Relaxed structures from a DFT study of interstitial Cl in amorphous Ga-Zn oxide (Ga:Zn = 2:1)

They can include metastable forms and reference structures, such as a clean host or a free molecule. Learned potentials proposed many of the starting structures, and made any amorphous part.

A periodic cell (ClGa48O96Zn24, charge -1), relaxed in r2SCAN:
169
Lattice="12.6909 0 0 0 12.6909 0 0 0 12.6909" pbc="T T T"
Ga 9.953 10.976 0.031
Cl 11.67 0.511 0.143
O 3.85 2.213 0.138
O 8.341 9.765 0.232
O 3.297 6.189 0.281
Ga 5.5 2.943 0.434
O 5.488 9.283 0.353
Ga 7.711 0.638 0.521
Ga 7.4 5.461 0.494
O 7.285 7.292 0.549
O 10.893 3.774 0.69
Ga 8.975 8.034 0.693
Ga 2.205 2.766 0.835
Zn 1.046 10.344 0.816
O 1.175 4.332 0.926
O 3.669 11.932 0.986
O 8.916 1.862 1.12
O 2.705 9.116 1.115
Ga 4.215 10.225 1.258
O 12.368 8.897 1.42
O 11.65 5.919 1.576
O 10.026 10.637 1.84
O 1.615 1.339 1.859
Ga 0.275 7.162 1.92
Zn 5.932 8.016 1.881
O 7.16 12.16 1.864
Ga 12.261 4.138 1.958
Ga 3.216 5.68 2.018
O 6.092 3.01 2.225
O 8.056 5.305 2.21
Ga 8.153 10.583 2.203
O 0.656 11.537 2.305
Ga 2.864 0.119 2.444
O 3.36 3.868 2.364
O 9.646 8.008 2.386
Ga 12.563 0.614 2.579
O 11.814 2.414 2.64
O 1.883 6.757 2.718
O 4.632 6.82 2.749
Ga 11.112 9.093 2.784
Zn 9.869 1.91 2.853
O 7.116 9.2 2.871
O 4.38 1.054 2.956
Zn 3.063 8.362 3.041
O 10.722 0.221 3.08
O 4.434 9.824 3.054
Ga 7.364 3.94 3.18
Ga 4.539 2.845 3.322
Zn 5.953 12.683 3.255
Zn 8.981 6.564 3.532
O 0.223 4.42 3.705
O 12.05 7.591 3.733
O 8.523 2.743 3.96
O 2.594 11.909 4.03
Ga 0.981 10.847 4.075
O 8.554 10.935 4.084
O 1.677 9.123 4.207
O 11.579 10.281 4.175
Ga 10.257 11.624 4.207
O 0.421 0.945 4.364
O 10.024 5.224 4.398
Zn 5.217 6.138 4.43
Ga 12.623 2.739 4.46
O 6.666 4.871 4.623
Zn 11.797 5.764 4.611
Ga 7.694 9.355 4.622
Zn 4.054 10.828 4.702
O 5.058 2.863 5.041
O 8.423 7.749 5.026
Ga 0.636 7.914 5.088
O 5.544 12.251 5.08
Ga 9.461 3.737 5.234
O 10.953 2.655 5.425
O 3.489 5.394 5.401
Zn 1.662 0.377 5.718
O 0.665 6.207 5.771
O 1.091 3.128 5.899
Ga 1.838 4.803 5.886
O 0.85 11.194 5.944
O 10.485 12.222 5.963
Zn 4.819 1.253 6.06
Ga 6.455 3.701 6.136
O 5.317 7.21 6.064
O 6.624 9.804 6.069
O 3.658 9.796 6.277
Zn 11.752 10.289 6.301
Ga 10.979 1.213 6.53
O 9.694 9.696 6.618
Ga 6.399 11.586 6.592
O 8.365 4.013 6.662
Ga 9.138 7.961 6.721
O 0.037 8.651 6.697
Ga 5.142 8.88 6.733
O 3.133 0.887 6.761
O 6.49 2.011 7.001
Ga 4.28 5.965 6.973
O 10.494 6.714 6.965
O 7.997 12.317 7.016
O 0.015 1.066 7.206
Zn 1.954 10.115 7.232
O 5.526 4.688 7.46
Ga 9.521 11.333 7.469
Zn 9.04 5.442 7.722
Ga 0.946 2.805 7.798
O 2.111 4.396 7.769
Ga 7.912 1.331 7.9
O 9.769 1.466 7.923
Ga 11.879 7.558 7.931
O 7.997 7.174 7.987
O 5.245 11.666 7.973
O 11.469 11.112 8.143
O 3.321 6.82 8.28
Ga 0.046 12.384 8.441
Zn 3.207 0.481 8.598
O 12.055 3.378 8.579
O 5.346 8.664 8.585
O 1.727 11.728 8.714
Ga 1.919 5.816 8.925
O 0.211 6.388 8.862
O 1.943 9.169 8.936
O 1.889 1.909 9.211
Ga 5.868 4.386 9.249
Ga 6.678 7.523 9.214
O 10.919 8.294 9.345
O 9.126 11.021 9.275
Zn 10.947 2.027 9.406
Ga 3.602 8.502 9.376
O 7.447 3.518 9.507
Zn 11.695 4.991 9.487
O 7.386 0.767 9.582
O 9.719 5.422 9.552
Zn 10.833 10.163 9.744
Ga 5.117 11.375 9.745
O 12.126 0.572 9.96
O 5.861 6.062 10.004
O 4.733 3.273 10.137
O 4.415 0.366 10.233
Zn 9.501 7.361 10.261
Ga 1.985 10.63 10.316
Zn 5.904 1.728 10.364
Zn 2.848 3.199 10.419
O 3.833 10.256 10.355
Ga 8.067 11.977 10.351
Ga 8.81 4.098 10.513
O 2.195 5.066 10.604
O 7.664 8.262 10.585
Ga 0.995 1.078 10.775
O 6.574 10.966 10.835
O 9.842 2.599 10.883
O 3.628 7.631 10.966
O 11.978 5.171 11.369
O 1.869 12.274 11.387
Zn 4.578 5.969 11.539
O 11.108 10.181 11.631
O 1.234 9.552 11.686
O 1.475 2.519 11.764
Ga 6.842 9.385 11.815
Zn 3.586 0.34 12.042
Ga 1.008 5.292 12.009
Zn 12.107 8.52 12.025
O 8.807 12.311 12.047
O 8.837 5.008 12.124
O 10.238 7.366 12.193
O 6.457 1.583 12.302
Ga 2.482 7.957 12.346
Ga 10.244 2.296 12.627
O 5.862 4.674 12.6
O 0.815 7.089 12.584
Ga 10.691 5.509 12.651

A periodic cell (ClGa48O96Zn24, charge -1), relaxed in HSE06:
169
Lattice="12.6909 0 0 0 12.6909 0 0 0 12.6909" pbc="T T T"
Ga 9.944 10.973 0.029
Cl 11.669 0.511 0.138
O 3.864 2.207 0.158
O 8.341 9.762 0.232
O 3.304 6.2 0.282
O 5.492 9.292 0.349
Ga 5.507 2.946 0.444
Ga 7.719 0.64 0.518
Ga 7.408 5.46 0.51
O 7.288 7.286 0.566
O 10.902 3.77 0.687
Ga 8.969 8.036 0.703
Ga 2.212 2.753 0.823
Zn 1.043 10.336 0.818
O 1.178 4.311 0.906
O 3.676 11.931 0.99
O 8.933 1.849 1.114
O 2.705 9.121 1.105
Ga 4.213 10.224 1.252
O 12.365 8.892 1.417
O 11.666 5.906 1.573
O 1.623 1.331 1.849
O 10.018 10.638 1.834
Ga 12.274 4.122 1.945
Ga 0.277 7.16 1.912
Zn 5.931 8.03 1.887
O 7.174 12.173 1.868
Ga 3.229 5.688 2.014
O 6.094 3.013 2.233
O 8.053 5.3 2.225
Ga 8.156 10.594 2.207
O 0.649 11.533 2.313
Ga 2.876 0.125 2.443
O 3.371 3.881 2.365
O 9.649 8.01 2.388
Ga 12.572 0.611 2.584
O 11.82 2.404 2.632
O 1.885 6.757 2.698
O 4.634 6.819 2.757
Ga 11.114 9.089 2.782
Zn 9.875 1.9 2.85
O 7.123 9.213 2.87
O 4.382 1.061 2.965
Zn 3.055 8.363 3.034
O 4.435 9.815 3.04
O 10.738 0.217 3.094
Ga 7.361 3.94 3.193
Zn 5.967 0.019 3.257
Ga 4.538 2.852 3.323
Zn 8.986 6.563 3.542
O 0.226 4.401 3.689
O 12.059 7.591 3.72
O 8.534 2.753 3.955
O 2.601 11.901 4.016
Ga 0.992 10.842 4.071
O 8.562 10.935 4.083
O 1.672 9.116 4.211
O 11.573 10.27 4.172
Ga 10.263 11.616 4.207
O 0.446 0.96 4.355
O 10.029 5.232 4.421
Zn 5.2 6.129 4.445
Ga 12.622 2.737 4.46
O 6.657 4.864 4.629
Zn 11.814 5.756 4.57
Ga 7.699 9.36 4.617
Zn 4.066 10.826 4.689
O 5.066 2.861 5.037
O 8.419 7.758 5.029
Ga 0.623 7.917 5.089
O 5.558 12.246 5.076
Ga 9.464 3.739 5.236
O 10.948 2.644 5.417
O 3.486 5.376 5.429
Zn 1.668 0.372 5.715
O 0.668 6.207 5.748
O 1.071 3.141 5.909
Ga 1.831 4.805 5.904
O 0.854 11.192 5.933
O 10.483 12.217 5.96
Zn 4.826 1.253 6.052
Ga 6.457 3.703 6.143
O 5.296 7.207 6.072
O 6.619 9.798 6.056
O 3.673 9.801 6.27
Zn 11.755 10.292 6.303
Ga 10.971 1.208 6.525
O 9.687 9.694 6.628
Ga 6.402 11.574 6.585
O 8.366 4.021 6.656
Ga 9.123 7.965 6.724
O 0.016 8.643 6.692
Ga 5.144 8.877 6.734
O 3.145 0.871 6.755
O 6.502 2.01 6.993
Ga 4.279 5.96 6.989
O 10.472 6.726 6.987
O 7.997 12.304 7.01
O 0.001 1.066 7.207
Zn 1.978 10.133 7.228
O 5.526 4.685 7.47
Ga 9.522 11.33 7.466
Zn 9.027 5.453 7.729
Ga 0.918 2.811 7.8
O 2.084 4.399 7.78
Ga 7.908 1.309 7.89
O 9.762 1.46 7.911
Ga 11.859 7.565 7.935
O 7.977 7.182 7.983
O 5.267 11.649 7.973
O 11.467 11.118 8.14
O 3.312 6.81 8.289
Ga 0.04 12.388 8.44
Zn 3.192 0.488 8.598
O 12.038 3.377 8.588
O 5.338 8.652 8.581
O 1.717 11.73 8.714
O 0.197 6.389 8.848
Ga 1.901 5.822 8.927
O 1.958 9.179 8.927
O 1.875 1.911 9.198
Ga 6.673 7.526 9.22
Ga 5.863 4.391 9.26
O 9.128 11.04 9.271
Zn 10.933 2.018 9.404
O 10.918 8.296 9.358
Ga 3.602 8.499 9.377
O 7.435 3.532 9.543
Zn 11.684 4.996 9.492
O 7.388 0.769 9.576
O 9.704 5.423 9.563
Zn 10.822 10.166 9.742
Ga 5.119 11.377 9.741
O 12.131 0.576 9.957
O 5.853 6.068 10.001
O 4.725 3.276 10.132
O 4.422 0.364 10.227
Zn 9.501 7.36 10.277
O 3.838 10.258 10.345
Ga 1.994 10.626 10.311
Ga 8.064 11.981 10.346
Zn 5.908 1.735 10.371
Zn 2.836 3.212 10.393
Ga 8.808 4.102 10.53
O 2.17 5.069 10.6
O 7.652 8.258 10.593
Ga 1.002 1.071 10.765
O 6.579 10.964 10.823
O 9.846 2.608 10.889
O 3.62 7.639 10.967
O 11.973 5.178 11.374
O 1.878 12.272 11.371
Zn 4.593 5.988 11.55
O 11.098 10.186 11.631
O 1.234 9.553 11.678
O 1.504 2.496 11.755
Ga 6.845 9.396 11.815
Zn 3.588 0.342 12.04
Ga 0.999 5.295 12.011
Zn 12.104 8.527 12.023
O 8.799 12.303 12.044
O 8.841 5.006 12.142
O 10.231 7.363 12.209
O 6.467 1.593 12.31
Ga 2.477 7.957 12.345
Ga 10.255 2.295 12.627
O 5.874 4.674 12.615
O 0.817 7.089 12.582
Ga 10.693 5.508 12.659
